Relaxed surfaces of Ni2Pb2Bi4In (Pmn21)

Miller indices refer to the conventional cell with roughly a = 4.0 Å, b = 10.2 Å, c = 12.3 Å. A slab's termination, or an adsorbate's site, needn't be the most stable one. Unless it was free, the lattice is the bulk crystal's, which may come from another functional.

A (001) slab (8 Bi, 2 In, 4 Ni and 4 Pb atoms), relaxed in r2SCAN with the first 9 atoms held:
18
Lattice="4.0184 0 0 0 10.396 0 0 0 24.8849" pbc="T T F"
Bi 2.009 3.039 6.005
Pb 0 5.658 6.471
Bi 0 0.618 7.315
Ni 0 3.317 7.814
Ni 2.009 1.929 8.529
In 0 7.81 8.827
Bi 2.009 4.682 9.042
Pb 2.009 9.98 10.018
Bi 0 2.274 10.297
Bi 0 7.229 12.098
Pb 2.009 4.611 12.594
Bi 2.009 9.893 13.521
Ni 2.009 7.075 13.86
Ni 0 8.458 14.578
In 2.009 2.635 15.063
Bi 0 5.735 15.165
Pb 0 0.325 16.133
Bi 2.009 8.056 16.401

A (001) slab (8 Bi, 2 In, 4 Ni and 4 Pb atoms), relaxed in r2SCAN with the first 9 atoms held:
18
Lattice="4.0184 0 0 0 10.396 0 0 0 24.8849" pbc="T T F"
Bi 2.009 8.023 6.002
Pb 0 0.298 6.299
Bi 0 5.695 7.244
In 2.009 2.584 7.432
Ni 0 8.421 7.824
Ni 2.009 7.033 8.537
Bi 2.009 9.825 8.925
Pb 2.009 4.606 9.863
Bi 0 7.222 10.297
Bi 0 2.205 12.015
Pb 2.009 9.919 12.401
Bi 2.009 4.663 13.427
In 0 7.711 13.644
Ni 2.009 1.885 13.805
Ni 0 3.242 14.548
Bi 0 0.553 15.029
Pb 0 5.539 15.992
Bi 2.009 2.915 16.368

A (001) slab with H added as an adsorbate (16 Bi, 1 H, 4 In, 8 Ni and 8 Pb atoms), relaxed in r2SCAN with the first 18 atoms held:
37
Lattice="8.0368 0 0 0 10.396 0 0 0 24.8849" pbc="T T F"
Bi 2.009 3.039 6.005
Bi 6.028 3.039 6.005
Pb 0 5.658 6.471
Pb 4.018 5.658 6.471
Bi 0 0.618 7.315
Bi 4.018 0.618 7.315
Ni 0 3.317 7.814
Ni 4.018 3.317 7.814
Ni 2.009 1.929 8.529
Ni 6.028 1.929 8.529
In 0 7.81 8.827
In 4.018 7.81 8.827
Bi 2.009 4.682 9.042
Bi 6.028 4.682 9.042
Pb 2.009 9.98 10.018
Pb 6.028 9.98 10.018
Bi 0 2.274 10.297
Bi 4.018 2.274 10.297
Bi 8.029 7.153 12.085
Bi 3.951 7.257 12.091
Pb 5.929 4.624 12.549
Pb 1.999 4.531 12.555
Bi 6.015 9.826 13.505
Bi 1.939 9.946 13.574
Ni 5.986 7.058 13.829
Ni 1.971 7.028 13.86
Ni 3.965 8.44 14.556
Ni 8.005 8.419 14.574
In 1.19 2.555 14.776
In 6.099 2.489 14.859
Bi 3.979 5.681 15.113
Bi 7.977 5.749 15.161
Pb 3.972 0.346 16.064
H 2.128 3.019 16.225
Pb 7.977 0.121 16.28
Bi 1.993 7.965 16.408
Bi 5.907 7.995 16.399

A (001) slab with H added as an adsorbate (16 Bi, 1 H, 4 In, 8 Ni and 8 Pb atoms), relaxed in r2SCAN with the first 18 atoms held:
37
Lattice="8.0368 0 0 0 10.396 0 0 0 24.8849" pbc="T T F"
Bi 2.009 3.039 6.005
Bi 6.028 3.039 6.005
Pb 0 5.658 6.471
Pb 4.018 5.658 6.471
Bi 0 0.618 7.315
Bi 4.018 0.618 7.315
Ni 0 3.317 7.814
Ni 4.018 3.317 7.814
Ni 2.009 1.929 8.529
Ni 6.028 1.929 8.529
In 0 7.81 8.827
In 4.018 7.81 8.827
Bi 2.009 4.682 9.042
Bi 6.028 4.682 9.042
Pb 2.009 9.98 10.018
Pb 6.028 9.98 10.018
Bi 0 2.274 10.297
Bi 4.018 2.274 10.297
Bi 0.036 7.24 12.108
Bi 3.983 7.24 12.108
Pb 2.009 4.492 12.599
Pb 6.028 4.649 12.567
Bi 6.028 9.85 13.507
Bi 2.009 9.92 13.571
Ni 6.028 7.076 13.847
Ni 2.009 7.006 13.88
Ni 0.008 8.438 14.577
Ni 4.011 8.438 14.577
In 2.009 2.514 14.927
In 6.028 2.572 14.948
Bi 4.031 5.716 15.163
Bi 8.024 5.716 15.163
Pb 4.034 0.281 16.16
Pb 8.021 0.281 16.16
Bi 2.009 8.012 16.408
Bi 6.028 8.017 16.402
H 2.009 3.134 16.598

A (001) slab with H added as an adsorbate (16 Bi, 1 H, 4 In, 8 Ni and 8 Pb atoms), relaxed in r2SCAN with the first 18 atoms held:
37
Lattice="8.0368 0 0 0 10.396 0 0 0 24.8849" pbc="T T F"
Bi 2.009 3.039 6.005
Bi 6.028 3.039 6.005
Pb 0 5.658 6.471
Pb 4.018 5.658 6.471
Bi 0 0.618 7.315
Bi 4.018 0.618 7.315
Ni 0 3.317 7.814
Ni 4.018 3.317 7.814
Ni 2.009 1.929 8.529
Ni 6.028 1.929 8.529
In 0 7.81 8.827
In 4.018 7.81 8.827
Bi 2.009 4.682 9.042
Bi 6.028 4.682 9.042
Pb 2.009 9.98 10.018
Pb 6.028 9.98 10.018
Bi 0 2.274 10.297
Bi 4.018 2.274 10.297
Bi 0 7.143 12.099
Bi 4.018 7.167 12.111
Pb 2.03 4.555 12.587
Pb 6.007 4.555 12.587
Bi 1.988 9.771 13.583
Bi 6.049 9.771 13.583
Ni 2.016 7.002 13.868
Ni 6.021 7.002 13.868
Ni 0 8.309 14.64
Ni 4.018 8.357 14.632
H 0 2.21 14.694
In 1.932 2.592 15.122
In 6.104 2.592 15.122
Bi 0 5.621 15.141
Bi 4.018 5.603 15.126
Pb 0 0.053 16.244
Pb 4.018 0.205 16.158
Bi 2.029 7.868 16.456
Bi 6.008 7.868 16.456

A (001) slab (16 Bi, 4 In, 8 Ni and 8 Pb atoms), relaxed in r2SCAN with the first 18 atoms held:
36
Lattice="8.0368 0 0 0 10.396 0 0 0 24.8849" pbc="T T F"
Bi 2.009 3.039 6.005
Bi 6.028 3.039 6.005
Pb 0 5.658 6.471
Pb 4.018 5.658 6.471
Bi 0 0.618 7.315
Bi 4.018 0.618 7.315
Ni 0 3.317 7.814
Ni 4.018 3.317 7.814
Ni 2.009 1.929 8.529
Ni 6.028 1.929 8.529
In 0 7.81 8.827
In 4.018 7.81 8.827
Bi 2.009 4.682 9.042
Bi 6.028 4.682 9.042
Pb 2.009 9.98 10.018
Pb 6.028 9.98 10.018
Bi 0 2.274 10.297
Bi 4.018 2.274 10.297
Bi 4.018 7.318 12.104
Bi 8.029 7.317 12.104
Pb 2.007 4.683 12.542
Pb 6.02 4.684 12.531
Bi 2.005 9.892 13.526
Bi 6.024 9.886 13.528
In 4.021 2.49 13.767
In 8.024 2.491 13.763
Ni 2.005 7.09 13.879
Ni 6.023 7.088 13.886
Ni 4.013 8.452 14.621
Ni 8.033 8.451 14.619
Bi 4.016 5.765 15.16
Bi 8.031 5.765 15.159
Pb 0.012 0.333 16.083
Pb 3.998 0.333 16.084
Bi 2.004 8.095 16.448
Bi 6.024 8.107 16.447
